Relaxed surfaces of Hf3GeO8 (I-42m)

Miller indices refer to the conventional cell with roughly a = 5.0 Å, c = 10.4 Å. A slab's termination, or an adsorbate's site, needn't be the most stable one. Unless it was free, the lattice is the bulk crystal's, which may come from another functional.

A (105) slab (6 Ge, 18 Hf and 48 O atoms), relaxed in r2SCAN+rVV10 with the first 27 atoms held:
72
Lattice="4.974 0 0 -2.487 13.4792 0 0 0 26.7687" pbc="T T F"
Hf 0 5.305 11.303
O -1.419 9.554 11.339
O -0.98 7.059 11.591
Ge 2.487 10.898 11.783
O 1.507 1.257 11.976
O -1.419 12.241 12.228
Hf 2.487 3.011 12.263
O 1.419 6.936 12.434
Hf 0 8.603 12.743
O 0.98 12.928 12.732
O 0.98 4.278 12.754
O 1.419 10.271 13.052
Hf 0 0.716 13.223
O 3.555 4.965 13.258
O 3.994 2.471 13.51
Ge 2.487 6.309 13.703
O -0.98 10.147 13.895
O 3.555 7.652 14.147
Hf 0 11.901 14.183
O 1.419 2.347 14.353
Hf 0 4.014 14.662
O 0.98 8.339 14.651
O -1.507 13.169 14.674
O 1.419 5.682 14.971
Hf 2.487 9.607 15.142
O 3.555 0.376 15.178
O 1.507 11.361 15.43
O 1.321 5.102 7.537
O 1.308 10.866 7.894
O 1.076 8.004 8.347
Ge 0.506 6.389 8.376
O 3.77 2.846 8.485
Hf 2.335 12.267 8.746
O -1.44 8.834 8.842
O 3.523 0.215 9.036
Hf 2.508 4.262 8.972
O -1.088 5.955 9.012
Hf 0.175 9.866 9.215
O 0.967 0.653 9.4
O -0.903 11.647 9.544
Ge -0.235 1.928 9.651
O 1.427 6.002 9.978
O 0.956 3.342 10.093
Hf 2.629 7.827 10.226
O 1.471 11.557 10.48
Hf -0.056 13.302 10.743
O 1.036 8.936 10.807
O 3.348 4.195 10.858
O 3.828 1.546 11.141
Ge 2.527 1.732 15.581
O -0.951 5.519 15.762
O 3.622 3.047 16.07
Hf 0.144 7.162 16.149
O -1.119 11.129 16.297
O -1.371 8.547 16.447
Hf 2.417 12.794 16.654
O 1.087 3.838 16.753
O 1.423 1.099 16.855
Hf 2.761 4.998 17.22
O 1.189 9.303 17.199
O 1.533 6.645 17.513
Ge -0.063 10.573 17.633
O 3.959 0.975 17.768
Hf 0.025 2.677 18.009
O 0.865 12.02 17.986
O -1.014 6.673 18.075
Hf 2.796 8.217 18.18
O -1.632 12.578 18.436
Hf 2.225 0.394 18.638
O 3.625 3.929 18.622
O -0.996 9.709 18.852
O 1.244 1.929 19.388

A (110) slab (6 Ge, 18 Hf and 48 O atoms), relaxed in r2SCAN+rVV10:
72
Lattice="7.0344 0 0 0 10.403 0 0 0 25.5515" pbc="T T F"
O 2.099 1.468 7.645
O 4.936 1.468 7.645
O 1.492 9.135 7.562
O 5.542 9.135 7.562
Hf 3.517 0.19 7.921
Ge 0 9.825 8.204
O 3.517 6.333 8.719
O 0 3.423 8.752
Hf 1.884 7.584 9.03
Hf 5.15 7.584 9.03
O 3.517 8.839 9.115
O 0 0.84 9.22
O 0 6.329 9.161
Hf 1.692 2.563 9.277
Hf 5.342 2.563 9.277
O 3.517 3.597 9.318
O 0 8.768 9.7
O 3.517 0.996 9.792
O 1.521 4.424 10.702
O 5.514 4.424 10.702
Hf 3.517 5.187 10.744
Ge 0 5.324 10.67
O 2.141 6.964 10.857
O 4.893 6.964 10.857
O 1.36 1.749 11.14
O 5.674 1.749 11.14
Hf 0 0.082 11.299
Ge 3.517 0.074 11.297
O 1.995 9.603 11.345
O 5.039 9.603 11.345
O 3.517 3.56 12.19
O 0 6.19 12.267
O 0 8.79 12.565
Hf 1.795 7.853 12.658
Hf 5.239 7.853 12.658
O 3.517 1.029 12.772
O 3.517 6.23 12.78
Hf 1.795 2.651 12.893
Hf 5.239 2.651 12.893
O 0 3.588 12.987
O 0 0.989 13.284
O 3.517 8.762 13.362
O 1.995 4.401 14.206
O 5.039 4.401 14.206
Hf 0 5.284 14.253
Ge 3.517 5.275 14.255
O 1.36 6.95 14.412
O 5.674 6.95 14.412
O 2.141 1.762 14.695
O 4.893 1.762 14.695
O 1.521 9.625 14.85
O 5.514 9.625 14.85
Hf 3.517 10.388 14.807
Ge 0 0.123 14.882
O 3.517 6.197 15.76
O 0 3.567 15.851
O 3.517 8.798 16.233
O 0 6.041 16.332
Hf 1.692 7.764 16.274
Hf 5.342 7.764 16.274
O 0 1.127 16.391
O 3.517 3.638 16.437
Hf 1.884 2.383 16.522
Hf 5.15 2.383 16.522
O 3.517 1.131 16.833
O 0 8.624 16.8
Ge 0 4.623 17.347
Hf 3.517 5.391 17.63
O 2.099 6.669 17.906
O 4.936 6.669 17.906
O 1.492 3.934 17.989
O 5.542 3.934 17.989
